Relaxed structures from a DFT study of an O vacancy near the interface of amorphous HfO2 on amorphous InGaZnO4

They can include metastable forms and reference structures, such as a clean host or a free molecule. Learned potentials proposed many of the starting structures, and made any amorphous part.

A reaction's end (Ga20H2Hf40In20O159Zn20), relaxed in r2SCAN:
261
Lattice="11 0 0 0 11 0 0 0 26.3517" pbc="T T T"
O 7.812 1.044 0.03
O 6.038 8.396 0.12
In 1.707 9.38 0.199
O 5.178 0.067 0.453
O 4.319 5.736 0.453
Ga 0.87 4.469 0.633
O 3.395 8.29 0.668
In 9.393 2.24 0.837
O 10.232 5.695 0.857
Zn 5.296 2.009 0.992
H 1.553 5.935 1.02
O 0.076 8.119 1.058
O 7.652 9.773 1.519
Zn 7.008 7.545 1.616
O 7.183 5.438 1.701
In 4.814 9.55 1.81
O 0.777 10.377 1.842
In 9.712 9.658 1.86
In 1.919 1.129 1.951
O 1.046 3.141 2.032
Zn 7.284 0.561 2.119
Ga 0.593 6.814 2.245
O 3.762 2.134 2.257
O 6.742 2.408 2.307
Ga 8.982 5.521 2.287
In 3.651 6.572 2.281
O 8.779 7.471 2.406
O 9.298 0.873 2.624
O 9.304 3.659 2.623
H 2.471 5.251 2.69
O 5.359 7.732 2.781
O 3.202 10.433 2.844
Zn 6.309 4.149 2.923
Zn 3.12 3.75 3.037
O 1.926 7.793 3.027
O 5.882 10.805 3.414
O 10.598 5.922 3.545
Ga 1.599 9.593 3.54
Zn 4.267 0.866 3.749
O 4.762 4.817 3.711
In 0.212 3.88 3.837
Zn 8.275 2.453 3.872
O 10.404 9.32 3.912
O 1.249 0.705 4.09
O 7.794 5.904 4.526
In 9.181 7.615 4.529
In 10.238 0.388 4.605
O 2.077 3.879 4.74
In 5.845 7.053 4.702
O 3.7 6.813 4.94
Ga 6.865 10.311 4.87
O 7.304 8.575 4.997
O 6.915 3.185 5.099
O 8.22 0.602 5.234
O 10.201 2.676 5.186
O 3.811 1.664 5.422
O 2.086 9.431 5.388
In 3.71 4.812 5.634
Ga 7.336 4.769 5.909
In 2.055 0.641 6.085
Zn 5.496 2.139 6.058
Ga 3.037 8.025 6.108
O 6.027 0.057 6.348
O 5.729 5.605 6.356
O 9.966 7.521 6.47
O 0.013 10.752 6.5
O 4.769 8.471 6.739
Zn 0.436 8.81 6.778
Ga 10.661 3.074 6.943
Ga 7.77 0.963 7.081
O 0.113 4.787 7.428
O 8.385 4.893 7.426
O 1.858 7.45 7.389
Ga 4.893 10.141 7.488
O 1.022 1.941 7.609
O 3.313 4.51 7.637
Ga 9.795 6.112 7.599
O 6.492 2.228 7.725
Zn 5.598 6.985 7.738
O 3.151 10.719 7.704
O 9.221 2.166 7.752
Zn 1.773 5.638 8.111
O 8.496 10.592 8.081
In 10.433 0.407 8.446
O 7.238 7.278 8.706
O 0.61 9.544 8.843
In 7.828 3.455 8.935
O 5.762 10.415 9.064
Zn 2.049 2.299 9.165
Ga 4.234 4.542 9.304
O 4.548 6.453 9.279
O 10.286 6.696 9.336
In 7.582 9.202 9.275
Ga 2.391 10.005 9.26
Zn 5.524 1.397 9.448
O 3.957 2.679 9.571
O 6.122 4.472 10.033
O 3.658 8.913 10.003
O 2.419 5.418 10.128
Ga 10.914 8.354 10.091
O 2.165 0.479 10.285
O 7.2 1.958 10.293
O 10.115 0.942 10.413
O 9.064 3.974 10.573
In 6.353 6.598 10.566
Ga 3.176 7.155 10.554
O 9.289 9.048 10.624
Ga 9.65 5.704 10.777
O 1.358 2.772 10.947
O 1.411 7.92 11.087
O 6.504 8.779 11.105
Ga 4.937 9.854 11.103
O 5.079 0.681 11.323
In 8.34 0.647 11.371
Zn 0.667 0.615 11.568
In 3.401 1.842 11.579
Ga 1.715 4.424 11.646
O 8.201 6.432 11.627
Zn 6.751 3.323 11.715
O 0.013 5.235 11.914
O 4.561 6.757 11.897
O 3.505 3.925 12.147
In 9.873 3.238 12.44
In 8.581 8.444 12.563
O 0.29 9.96 12.572
O 4.228 9.421 12.775
O 7.937 2.169 12.894
Ga 4.47 5.233 12.895
Ga 1.061 8.333 12.971
O 8.093 10.504 13.038
O 6.191 4.526 13.15
O 10.778 1.56 13.192
O 2.644 1.013 13.325
O 10.394 7.492 13.371
O 2.015 6.693 13.456
Zn 5.507 8.239 13.471
O 1.178 3.919 13.587
Zn 7.764 5.786 13.706
O 7.208 7.615 13.841
O 9.39 4.603 13.983
Zn 10.264 10.724 13.953
Hf 0.223 5.726 14.13
Zn 3.285 10.319 14.152
Hf 1.429 2.123 14.459
Hf 7.426 0.978 14.628
O 4.257 5.518 14.723
O 1.848 8.859 14.742
O 5.654 2.263 15.058
Hf 2.984 7.133 15.274
O 4.7 8.22 15.31
Hf 5.672 4.239 15.395
O 8.973 10.897 15.4
O 0.669 0.327 15.521
O 8.428 2.369 15.724
O 7.341 5.21 15.672
O 6.089 10.838 15.715
O 2.877 2.629 15.834
O 1.64 5.651 15.839
O 0.092 2.812 15.922
O 10.19 6.027 15.909
O 3.352 10.734 16.054
Hf 9.181 4.28 16.195
Hf 4.511 1.276 16.508
Hf 10.006 1.176 16.581
Hf 1.292 9.739 16.704
Hf 5.822 9.052 16.762
O 7.499 8.063 16.913
O 2.386 7.859 17.136
O 10.788 8.272 17.124
O 5.37 4.287 17.328
Hf 0.582 6.423 17.447
Hf 1.749 3.369 17.462
O 10.865 4.348 17.653
O 10.456 10.613 17.828
O 5.069 7.412 17.899
O 5.827 1.479 18.026
O 8.291 4.629 17.962
Hf 6.723 6.116 18.141
Hf 9.019 8.769 18.125
O 9.311 2 18.302
O 3.446 2.292 18.252
O 2.232 10.272 18.338
O 5.08 9.927 18.513
O 1.005 1.979 18.621
O 2.091 5.154 18.556
O 7.934 10.413 18.551
Hf 3.522 8.507 18.998
Hf 5.186 3.227 19.141
O 8.091 7.196 19.187
Hf 9.8 3.804 19.306
O 10.561 6.133 19.316
Hf 9.633 0.441 19.637
Hf 6.275 0.259 19.731
Hf 2.527 0.854 19.662
O 5.816 5.298 19.691
O 1.635 7.781 19.675
O 9.949 8.921 19.971
O 6.813 2.519 20.146
O 4.526 1.283 20.359
Hf 1.357 5.777 20.372
O 0.478 0.181 20.601
O 8.612 4.804 20.55
O 4.233 7.601 20.646
O 2.965 9.934 20.601
O 0.403 4.041 20.724
O 9.659 2.22 20.767
O 4.122 3.843 20.773
O 8.067 0.189 20.908
Hf 9.231 6.726 20.906
Hf 0.768 9.133 21.023
O 2.233 2.006 21.362
O 5.942 9.935 21.425
Hf 4.633 5.727 21.576
Hf 7.49 3.56 21.716
O 0.134 7.041 21.747
O 7.859 7.847 21.847
Hf 0.35 2.248 21.87
O 2.516 5.946 21.986
Hf 4.145 9.233 22.245
Hf 4.082 2.342 22.303
O 6.473 5.219 22.275
Hf 7.851 9.803 22.378
O 2.052 8.701 22.588
O 10.026 9.574 22.555
O 3.986 0.226 22.827
O 6.114 2.426 22.847
O 8.921 5.683 22.876
O 5.048 7.394 23.085
O 4.122 4.297 23.198
O 8.647 2.939 23.257
Hf 1.499 6.985 23.45
O 0.587 0.84 23.452
O 0.342 3.413 23.526
Hf 7.178 6.753 23.536
O 8.463 0.161 23.966
O 7.175 8.793 24.09
O 3.216 2.124 24.263
Hf 9.657 4.438 24.327
Hf 10.343 10.456 24.348
O 6.07 0.319 24.535
O 3.91 9.281 24.52
Hf 7.245 2.006 24.557
O 0.044 6.052 24.595
O 2.92 6.356 24.691
Hf 4.084 0.263 24.854
O 5.831 5.833 24.889
O 0.578 8.673 24.858
Hf 1.169 2.087 25.016
Hf 4.01 4.361 25.167
O 8.39 6.388 25.256
Hf 4.525 7.432 25.342
O 8.225 3.601 25.637
O 5.543 3.036 25.7
Hf 10.065 7.329 25.811
O 9.228 9.288 25.823
Hf 7.211 10.038 25.772
O 10.727 0.856 25.91
O 10.733 3.393 25.967
O 2.253 3.718 25.967
O 2.354 0.458 26.126
Zn 6.908 4.93 26.225

A reaction's end (Ga20H2Hf40In20O159Zn20), relaxed in r2SCAN:
261
Lattice="11 0 0 0 11 0 0 0 26.3517" pbc="T T T"
O 7.812 1.004 0.007
O 6.061 8.304 0.069
O 4.323 5.569 0.439
In 1.71 9.326 0.359
O 5.188 10.991 0.425
H 1.608 6.215 0.488
O 3.409 8.194 0.631
Ga 0.816 4.298 0.671
In 9.344 2.207 0.839
O 10.412 5.519 0.864
Zn 5.254 1.933 1.003
O 0.282 7.946 1.312
Zn 6.971 7.336 1.521
O 7.592 9.765 1.459
O 7.227 5.33 1.698
In 4.912 9.403 1.738
In 1.864 1.107 1.841
In 9.644 9.544 1.892
O 0.657 10.377 1.934
Zn 7.261 0.541 2.1
O 1.107 3.141 2.123
In 3.518 6.335 2.223
O 8.787 7.429 2.236
O 3.739 1.939 2.27
O 6.664 2.4 2.306
Ga 9.075 5.52 2.258
O 9.248 0.99 2.592
O 9.313 3.68 2.645
O 3.185 10.285 2.64
O 5.318 7.551 2.685
Ga 0.953 7.008 2.883
Zn 6.208 4.189 2.963
O 5.946 10.636 3.412
Zn 3.199 3.221 3.544
O 4.475 4.768 3.573
O 10.523 5.959 3.633
Zn 4.301 0.575 3.743
Ga 1.73 9.855 3.72
Zn 8.18 2.478 3.8
In 0.151 3.938 3.846
O 9.186 9.682 3.992
O 1.252 0.72 4.091
O 0.75 8.371 4.14
O 7.681 5.973 4.453
In 9.081 7.627 4.522
In 10.188 0.48 4.581
In 5.754 7.208 4.685
O 1.995 4.06 4.782
Ga 7.165 10.278 4.782
O 6.778 3.334 4.946
O 3.613 6.999 4.882
O 8.186 0.85 5.236
O 3.789 1.796 5.194
O 10.274 2.678 5.218
O 7.188 8.533 5.272
O 2.765 9.846 5.332
In 3.609 5.045 5.645
Ga 7.25 4.857 5.847
Zn 5.51 2.137 5.925
In 2.114 0.749 6.134
Ga 3.048 8.218 6.122
O 6.046 0.098 6.221
O 5.633 5.688 6.289
O 0.106 10.684 6.402
O 9.821 7.529 6.49
Zn 0.311 8.75 6.688
O 4.734 8.489 6.883
Ga 10.626 3.119 6.971
Ga 7.716 1 7.075
O 1.781 7.539 7.254
O 8.301 4.898 7.364
Ga 4.946 10.22 7.416
O 0.035 4.834 7.474
O 0.993 1.953 7.612
O 3.237 4.626 7.629
Ga 9.677 6.14 7.629
O 6.442 2.286 7.655
Zn 5.637 7.014 7.748
O 9.203 2.186 7.77
O 3.25 10.922 7.79
O 8.514 10.58 7.964
Zn 1.687 5.736 8.113
In 10.428 0.394 8.378
O 7.294 7.252 8.707
O 0.646 9.597 8.839
In 7.786 3.486 8.908
O 5.833 10.47 8.999
Zn 1.999 2.338 9.187
In 7.595 9.214 9.214
Ga 4.181 4.604 9.295
O 4.552 6.5 9.289
O 10.299 6.732 9.332
Ga 2.426 10.095 9.254
Zn 5.477 1.439 9.4
O 3.913 2.742 9.548
O 6.1 4.504 10.025
O 3.658 8.974 10.015
O 2.4 5.486 10.12
Ga 10.929 8.409 10.08
O 2.136 0.535 10.313
O 7.168 1.985 10.252
O 10.091 0.932 10.36
O 9.046 4.011 10.547
In 6.356 6.622 10.569
Ga 3.186 7.211 10.566
O 9.285 9.074 10.589
Ga 9.648 5.736 10.768
O 1.309 2.836 10.948
O 1.413 7.951 11.088
O 6.511 8.804 11.058
Ga 4.957 9.886 11.102
O 5.046 0.716 11.263
In 8.315 0.677 11.332
Zn 0.617 0.616 11.545
In 3.379 1.881 11.574
Ga 1.708 4.48 11.642
O 8.204 6.461 11.628
Zn 6.752 3.356 11.691
O 0 5.265 11.915
O 4.564 6.795 11.91
O 3.495 3.967 12.125
In 9.882 3.257 12.41
In 8.586 8.476 12.54
O 0.263 9.96 12.556
O 4.279 9.474 12.789
O 7.936 2.192 12.861
Ga 4.473 5.258 12.891
Ga 1.055 8.343 12.971
O 8.054 10.53 13
O 6.191 4.547 13.143
O 10.777 1.57 13.172
O 2.656 1.042 13.331
O 2.014 6.7 13.442
O 10.389 7.51 13.381
Zn 5.527 8.27 13.489
O 1.172 3.935 13.588
Zn 7.772 5.808 13.711
O 7.228 7.641 13.835
Zn 10.273 10.736 13.949
O 9.39 4.607 13.975
Hf 0.214 5.741 14.13
Zn 3.291 10.344 14.152
Hf 1.421 2.139 14.453
Hf 7.416 0.975 14.601
O 4.257 5.519 14.723
O 1.861 8.872 14.728
O 5.65 2.26 15.044
Hf 2.989 7.14 15.263
O 4.711 8.219 15.317
Hf 5.675 4.237 15.387
O 8.962 10.885 15.37
O 0.666 0.319 15.51
O 8.421 2.357 15.707
O 7.344 5.209 15.672
O 6.095 10.835 15.715
O 2.869 2.623 15.841
O 1.639 5.668 15.821
O 0.076 2.792 15.918
O 10.189 6.019 15.916
O 3.354 10.738 16.062
Hf 9.19 4.264 16.185
Hf 4.524 1.272 16.512
Hf 9.992 1.154 16.565
Hf 1.304 9.737 16.706
Hf 5.836 9.045 16.772
O 7.512 8.054 16.917
O 2.4 7.856 17.131
O 10.805 8.26 17.125
O 5.382 4.256 17.323
Hf 0.598 6.41 17.443
Hf 1.761 3.342 17.477
O 10.884 4.331 17.644
O 10.467 10.599 17.816
O 5.085 7.394 17.9
O 5.842 1.45 18.035
O 8.305 4.605 17.952
Hf 6.738 6.096 18.135
Hf 9.036 8.747 18.129
O 9.322 1.978 18.294
O 3.463 2.267 18.261
O 2.244 10.254 18.347
O 2.113 5.133 18.545
O 5.099 9.902 18.532
O 1.017 1.965 18.648
O 7.951 10.395 18.559
Hf 3.535 8.483 19.008
Hf 5.215 3.2 19.144
O 8.112 7.17 19.183
Hf 9.82 3.777 19.293
O 10.582 6.108 19.311
Hf 9.652 0.42 19.635
Hf 2.542 0.827 19.675
O 5.835 5.276 19.688
O 1.653 7.752 19.683
Hf 6.3 0.232 19.751
O 9.966 8.902 19.974
O 6.836 2.481 20.159
O 4.544 1.245 20.371
Hf 1.384 5.745 20.366
O 8.62 4.769 20.529
O 0.491 0.154 20.602
O 2.976 9.901 20.615
O 0.418 4.015 20.719
O 4.258 7.577 20.655
O 9.666 2.202 20.765
O 4.152 3.806 20.773
O 8.105 0.143 20.928
Hf 9.251 6.673 20.895
Hf 0.778 9.11 21.041
O 2.248 1.977 21.381
O 5.978 9.893 21.448
Hf 4.678 5.692 21.583
Hf 7.542 3.516 21.734
O 0.154 6.983 21.748
Hf 0.358 2.226 21.876
O 7.895 7.779 21.86
O 2.547 5.91 21.978
Hf 4.176 9.19 22.246
Hf 4.11 2.298 22.301
O 6.512 5.17 22.287
Hf 7.905 9.732 22.384
O 2.057 8.665 22.613
O 10.091 9.495 22.571
O 3.99 0.192 22.832
O 6.146 2.384 22.846
O 8.95 5.588 22.869
O 5.08 7.332 23.096
O 4.15 4.244 23.188
O 8.69 2.876 23.278
O 0.588 0.775 23.435
Hf 1.503 6.931 23.432
O 0.375 3.372 23.536
Hf 7.261 6.682 23.587
O 8.516 0.05 24.012
O 7.263 8.714 24.101
O 3.258 2.1 24.305
Hf 9.673 4.425 24.369
Hf 10.401 10.347 24.394
O 6.102 0.256 24.507
Hf 7.279 1.942 24.545
O 3.983 9.217 24.487
O 0.088 6.002 24.61
O 2.947 6.255 24.662
Hf 4.116 0.19 24.858
O 5.899 5.783 24.91
Hf 1.165 1.996 24.986
O 0.638 8.582 24.972
Hf 3.984 4.239 25.15
O 8.542 6.337 25.276
Hf 4.554 7.358 25.298
O 8.225 3.556 25.643
O 5.56 2.98 25.717
Hf 7.258 9.982 25.76
O 10.786 0.74 25.907
O 9.312 9.192 25.927
O 10.718 3.235 25.96
O 2.216 3.656 25.997
Hf 10.214 7.242 25.981
O 2.368 0.377 26.126
H 1.97 6.102 26.178
Zn 6.795 4.733 26.279

A reaction's end (Ga20H2Hf40In20O159Zn20), relaxed in r2SCAN:
261
Lattice="11 0 0 0 11 0 0 0 26.3517" pbc="T T T"
O 7.865 0.994 0.028
O 6.083 8.292 0.033
In 1.793 9.225 0.343
O 5.157 0.014 0.428
O 4.527 5.447 0.364
Ga 0.919 4.332 0.718
O 3.479 8.056 0.654
In 9.477 2.237 0.839
O 10.303 5.474 0.792
Zn 5.162 1.967 0.988
O 0.502 7.736 1.228
Zn 7.06 7.444 1.528
O 7.496 9.748 1.46
H 1.91 5.283 1.555
O 7.243 5.424 1.694
In 4.937 9.404 1.718
In 1.779 1.022 1.76
In 9.552 9.7 1.896
O 0.625 10.235 1.906
Zn 7.199 0.603 1.999
O 0.75 2.857 1.975
In 3.718 6.281 2.033
O 3.629 1.917 2.226
Ga 9.078 5.511 2.229
O 6.541 2.425 2.33
O 8.894 7.5 2.282
O 9.232 0.936 2.532
O 3.139 10.212 2.615
O 9.203 3.662 2.683
O 5.373 7.568 2.681
Ga 0.703 7.119 2.949
Zn 6.238 4.266 2.953
H 2.284 6.883 3.119
O 5.907 10.678 3.382
Zn 3.262 3.2 3.537
O 4.461 4.821 3.511
O 10.52 5.863 3.599
Zn 4.233 0.558 3.694
Ga 1.664 9.841 3.711
Zn 8.057 2.47 3.781
In 0.126 3.825 3.756
O 9.021 9.762 4.021
O 1.202 0.687 4.055
O 0.498 8.481 4.198
O 7.624 6.01 4.46
In 8.96 7.698 4.538
In 10.136 0.513 4.589
O 1.992 4.108 4.622
In 5.703 7.226 4.7
Ga 7.136 10.321 4.742
O 6.692 3.385 4.935
O 3.6 7.03 4.945
O 8.129 0.945 5.207
O 3.746 1.793 5.157
O 10.322 2.652 5.229
O 7.094 8.58 5.303
O 2.678 9.813 5.327
In 3.549 5.068 5.626
Zn 5.465 2.148 5.916
Ga 7.205 4.881 5.852
In 2.068 0.74 6.112
O 6.019 0.135 6.205
Ga 3.038 8.236 6.193
O 5.585 5.694 6.299
O 0.061 10.697 6.386
O 9.767 7.535 6.463
Zn 0.28 8.745 6.546
O 4.707 8.526 6.937
Ga 10.619 3.129 6.975
Ga 7.691 1.039 7.061
O 1.716 7.547 7.245
O 8.278 4.914 7.35
Ga 4.942 10.264 7.422
O 0.013 4.848 7.462
O 0.983 1.956 7.608
O 6.417 2.32 7.643
O 3.187 4.636 7.607
Ga 9.654 6.156 7.614
Zn 5.634 7.033 7.741
O 9.185 2.206 7.762
O 3.23 10.942 7.764
O 8.488 10.604 7.928
Zn 1.648 5.756 8.134
In 10.407 0.396 8.365
O 7.293 7.271 8.691
O 0.645 9.636 8.839
In 7.775 3.512 8.901
O 5.83 10.508 9.001
Zn 1.988 2.351 9.181
In 7.589 9.237 9.197
Ga 2.419 10.123 9.246
Ga 4.162 4.625 9.271
O 4.537 6.514 9.271
O 10.298 6.745 9.312
Zn 5.471 1.476 9.401
O 3.903 2.768 9.533
O 6.095 4.527 10.011
O 3.652 8.998 10.002
O 2.393 5.502 10.108
Ga 10.931 8.428 10.052
O 7.167 2.009 10.243
O 2.145 0.561 10.312
O 10.086 0.949 10.346
O 9.041 4.03 10.539
In 6.356 6.639 10.556
Ga 3.184 7.232 10.555
O 9.284 9.09 10.564
Ga 9.649 5.755 10.756
O 1.3 2.86 10.94
O 6.504 8.82 11.036
O 1.409 7.96 11.069
Ga 4.956 9.911 11.085
O 5.045 0.742 11.259
In 8.313 0.699 11.323
Zn 0.614 0.627 11.53
In 3.378 1.904 11.57
Ga 1.709 4.501 11.637
O 8.207 6.485 11.613
Zn 6.77 3.38 11.683
O 0 5.284 11.905
O 4.566 6.81 11.893
O 3.495 3.987 12.117
In 9.898 3.272 12.399
In 8.599 8.495 12.524
O 0.261 9.965 12.535
O 4.284 9.489 12.773
O 7.95 2.209 12.852
Ga 4.483 5.274 12.877
Ga 1.06 8.352 12.954
O 8.039 10.541 12.98
O 6.205 4.568 13.129
O 10.786 1.578 13.159
O 2.659 1.055 13.322
O 2.023 6.708 13.419
O 10.394 7.525 13.377
Zn 5.542 8.295 13.471
O 1.168 3.945 13.579
Zn 7.785 5.83 13.714
O 7.241 7.663 13.825
Zn 10.299 10.743 13.944
O 9.397 4.62 13.968
Hf 0.221 5.757 14.124
Zn 3.3 10.358 14.139
Hf 1.425 2.15 14.448
Hf 7.426 0.979 14.585
O 4.271 5.526 14.71
O 1.873 8.88 14.71
O 5.662 2.262 15.02
Hf 3.007 7.149 15.241
O 4.728 8.229 15.299
O 8.974 10.884 15.35
Hf 5.691 4.24 15.37
O 0.677 0.322 15.498
O 8.427 2.355 15.704
O 7.357 5.219 15.676
O 6.11 10.835 15.7
O 2.878 2.629 15.832
O 1.655 5.683 15.8
O 0.072 2.788 15.908
O 10.206 6.019 15.915
O 3.365 10.75 16.047
Hf 9.215 4.258 16.174
Hf 4.548 1.273 16.499
Hf 9.999 1.146 16.555
Hf 1.327 9.741 16.696
Hf 5.869 9.037 16.754
O 7.548 8.051 16.909
O 2.429 7.857 17.113
O 10.837 8.255 17.122
O 5.394 4.225 17.299
Hf 0.632 6.406 17.438
Hf 1.793 3.336 17.48
O 10.919 4.328 17.632
O 10.499 10.596 17.803
O 8.336 4.59 17.941
O 5.12 7.381 17.868
O 5.874 1.433 18.018
Hf 6.784 6.091 18.108
Hf 9.072 8.735 18.129
O 3.494 2.25 18.249
O 9.354 1.967 18.296
O 2.276 10.244 18.335
O 2.15 5.13 18.531
O 5.133 9.885 18.515
O 7.991 10.387 18.555
O 1.046 1.96 18.653
Hf 3.57 8.466 18.983
Hf 5.261 3.183 19.123
O 8.156 7.151 19.168
Hf 9.858 3.766 19.284
O 10.622 6.096 19.308
Hf 9.695 0.408 19.633
Hf 6.343 0.216 19.742
Hf 2.576 0.811 19.663
O 5.867 5.262 19.651
O 1.687 7.739 19.668
O 10.009 8.905 19.971
O 6.871 2.455 20.153
O 4.579 1.219 20.354
Hf 1.431 5.738 20.365
O 8.654 4.746 20.516
O 0.53 0.14 20.596
O 4.294 7.549 20.621
O 3.007 9.877 20.602
O 4.187 3.784 20.741
O 0.465 4.002 20.692
O 9.687 2.201 20.779
O 8.15 0.136 20.926
Hf 9.303 6.645 20.89
Hf 0.824 9.09 21.043
O 2.292 1.955 21.371
O 6.024 9.876 21.428
Hf 4.732 5.661 21.544
Hf 7.606 3.472 21.735
O 0.208 6.973 21.746
O 7.951 7.782 21.827
Hf 0.402 2.222 21.861
O 2.595 5.889 21.977
O 6.571 5.146 22.242
Hf 4.217 9.167 22.216
Hf 4.163 2.264 22.272
Hf 7.964 9.727 22.379
O 2.107 8.636 22.613
O 10.133 9.491 22.588
O 4.037 0.157 22.813
O 6.194 2.355 22.838
O 9.026 5.589 22.839
O 4.196 4.211 23.147
O 5.111 7.32 23.053
O 8.708 2.895 23.342
O 0.602 0.769 23.427
Hf 1.569 6.9 23.45
O 0.425 3.377 23.5
Hf 7.34 6.665 23.535
O 8.55 0.018 24.035
O 7.308 8.695 24.084
O 3.29 2.066 24.268
Hf 9.694 4.452 24.429
Hf 10.449 10.356 24.407
O 6.128 0.248 24.522
O 4.017 9.184 24.488
Hf 7.285 1.966 24.595
O 0.152 6.004 24.638
O 2.999 6.21 24.696
Hf 4.13 0.166 24.84
O 5.991 5.783 24.829
Hf 1.183 2.035 24.956
O 0.661 8.594 24.971
Hf 3.981 4.189 25.098
O 8.591 6.336 25.221
Hf 4.636 7.317 25.211
O 5.579 2.945 25.684
O 8.24 3.567 25.709
Hf 7.285 9.972 25.726
O 10.811 0.799 25.922
O 10.787 3.319 25.899
O 2.278 3.565 25.993
Hf 10.252 7.23 25.992
O 9.35 9.207 26.002
O 2.373 0.276 26.093
Zn 6.779 4.763 26.286
